Relaxed point defects in Ca6Au5Sb (Immm)

Each is one defect in a periodic cell, named by the atoms that it adds and removes. Nearby atoms may have rearranged, and its site needn't be the most stable one. Unless it was free, the lattice is the bulk crystal's, which may come from another functional.

One Ca vacancy (Au25Ca29Sb5), relaxed in r2SCAN:
59
Lattice="10.2116 7.3781 0 2.5529 11.0672 7.7747 -2.5529 -11.0672 7.7747" pbc="T T T"
Au 0.007 -0.197 2.292
Ca 7.634 5.508 2.582
Au 4.977 3.644 2.713
Ca 2.279 1.844 2.877
Ca 0.051 -1.557 5.109
Au 2.816 -0.198 5.128
Au 7.633 0.018 5.054
Ca 5.159 1.872 5.15
Au 2.374 7.228 5.095
Au 7.519 7.209 5.118
Ca 0.035 -5.506 5.157
Au 2.471 -3.588 5.208
Ca 5.176 -1.951 5.18
Au 7.799 3.809 5.222
Au 2.752 3.866 5.186
Ca 5.135 5.522 5.151
Ca 5.055 9.186 5.161
Au 7.355 11.252 5.195
Ca 10.156 12.496 5.195
Ca 2.386 1.907 7.51
Ca 7.849 9.296 7.521
Au 0.035 -3.61 7.61
Ca 7.66 -1.888 7.748
Ca 7.664 1.946 7.702
Au 5.025 3.685 7.743
Ca 2.54 9.168 7.687
Au 5.058 11.033 7.702
Sb 10.146 14.681 7.682
Ca 2.544 -5.47 7.752
Sb 5.09 0.005 7.793
Ca 2.587 5.55 7.806
Sb 5.214 7.39 7.784
Sb -0.025 -7.387 7.86
Au 5.153 -3.689 7.884
Ca 2.604 -1.889 7.867
Sb 0.008 -0.07 7.864
Ca 7.671 5.445 7.856
Ca 7.556 12.849 7.891
Au 10.229 11.201 8.1
Au 7.644 0.253 10.192
Ca 5.008 1.907 10.324
Au 2.479 3.715 10.26
Ca 5.227 9.266 10.322
Ca 0.027 -5.449 10.351
Au 2.666 -3.65 10.355
Ca 5.099 5.52 10.428
Au 7.69 7.343 10.439
Ca 10.225 9.196 10.402
Au 7.724 11.083 10.391
Ca -0.002 -1.914 10.453
Au 7.629 3.586 10.479
Ca 10.23 13.002 10.464
Ca 5.369 -1.828 10.636
Au 2.628 -0.084 10.566
Au 2.611 7.495 10.561
Ca 2.47 1.923 12.933
Au 5.198 3.564 12.853
Ca 7.617 5.541 12.926
Au 0.03 -0.026 12.995

One Au vacancy (Au24Ca30Sb5), relaxed in r2SCAN:
59
Lattice="10.2116 7.3781 0 2.5529 11.0672 7.7747 -2.5529 -11.0672 7.7747" pbc="T T T"
Au 0.038 0.01 2.599
Ca 2.553 1.837 2.611
Ca 7.669 5.557 2.629
Au 5.109 3.707 2.675
Ca -0.018 -1.885 5.142
Ca 5.137 -1.889 5.149
Au 7.661 0.005 5.085
Ca 5.124 1.885 5.142
Au 2.555 7.351 5.092
Au 7.656 7.373 5.085
Ca 5.11 9.236 5.143
Ca 10.181 9.267 5.149
Ca -0.006 -5.514 5.151
Au 2.559 -3.674 5.216
Au 2.547 3.674 5.216
Au 7.659 3.689 5.222
Ca 5.111 5.514 5.151
Au 7.648 11.071 5.221
Ca 10.199 12.903 5.155
Sb 0.048 -0.004 7.719
Sb 5.058 0.004 7.719
Au 5.106 11.067 7.749
Sb -0.002 -7.378 7.779
Ca 2.558 -5.489 7.775
Au -0.005 -3.692 7.772
Au 5.127 -3.69 7.787
Ca 2.556 -1.933 7.819
Ca 7.652 -1.887 7.776
Ca 2.549 1.933 7.819
Ca 7.648 1.885 7.775
Au 5.111 3.692 7.772
Ca 2.548 5.489 7.775
Ca 7.669 5.493 7.775
Sb 5.108 7.378 7.779
Ca 2.557 9.272 7.779
Ca 7.666 9.265 7.776
Au 10.191 11.068 7.787
Ca 7.655 12.863 7.779
Sb 10.212 14.756 7.789
Au 2.555 -3.697 10.347
Au 2.551 3.697 10.347
Au 7.659 3.689 10.328
Ca -0.001 -5.51 10.399
Ca -0.002 -1.856 10.401
Ca 5.114 -1.855 10.397
Ca 5.108 1.856 10.401
Ca 5.107 5.51 10.399
Ca 5.105 9.231 10.386
Ca 10.204 9.233 10.397
Au 7.621 11.057 10.373
Ca 10.201 12.888 10.404
Au 2.553 0 10.459
Au 7.669 0.018 10.475
Au 2.55 7.36 10.45
Au 7.648 7.36 10.475
Ca 2.549 1.831 12.918
Au 5.104 3.716 12.867
Ca 7.671 5.542 12.929
Au 0.01 -0.004 12.995

One Sb vacancy (Au25Ca30Sb4), relaxed in r2SCAN:
59
Lattice="10.2116 7.3781 0 2.5529 11.0672 7.7747 -2.5529 -11.0672 7.7747" pbc="T T T"
Au 0.003 0.015 2.559
Ca 2.555 1.839 2.629
Au 5.045 3.688 2.6
Ca 7.661 5.553 2.622
Ca -0.002 -5.528 5.145
Ca -0.01 -1.88 5.127
Au 2.534 0.016 5.092
Ca 5.098 1.857 5.142
Ca 5.107 5.512 5.135
Au 2.572 7.362 5.092
Au 7.659 7.378 5.089
Ca 10.211 9.245 5.135
Ca 5.116 9.258 5.127
Ca 10.219 12.899 5.142
Au 2.55 -3.704 5.216
Ca 5.104 -1.864 5.152
Au 7.72 0.001 5.175
Au 2.553 3.689 5.237
Au 7.637 3.675 5.208
Au 7.681 11.082 5.208
Ca 2.546 -5.53 7.775
Au -0.022 -3.801 7.775
Au 5.106 -3.689 7.775
Ca 2.532 -1.934 7.775
Ca 7.665 -1.848 7.775
Sb 5.053 -0.01 7.775
Ca 7.665 1.837 7.775
Ca 2.52 1.886 7.775
Au 5.105 3.656 7.775
Ca 2.586 5.492 7.775
Ca 7.642 5.451 7.775
Sb 10.188 7.336 7.775
Sb 5.13 7.42 7.775
Ca 2.573 9.312 7.775
Ca 7.676 9.306 7.775
Au 10.213 11.101 7.775
Au 5.128 11.179 7.775
Ca 7.653 12.919 7.775
Sb 10.264 14.766 7.775
Au 2.55 -3.704 10.333
Au 2.553 3.689 10.312
Au 7.637 3.675 10.341
Au 7.681 11.082 10.341
Ca -0.002 -5.528 10.404
Ca -0.01 -1.88 10.422
Ca 5.104 -1.864 10.397
Au 7.72 0.001 10.374
Ca 5.098 1.857 10.408
Ca 5.107 5.512 10.414
Ca 10.211 9.245 10.414
Ca 5.116 9.258 10.422
Ca 10.219 12.899 10.408
Au 2.534 0.016 10.457
Au 2.572 7.362 10.457
Au 7.659 7.378 10.461
Ca 2.555 1.839 12.92
Au 5.045 3.688 12.95
Ca 7.661 5.553 12.927
Au 0.003 0.015 12.991
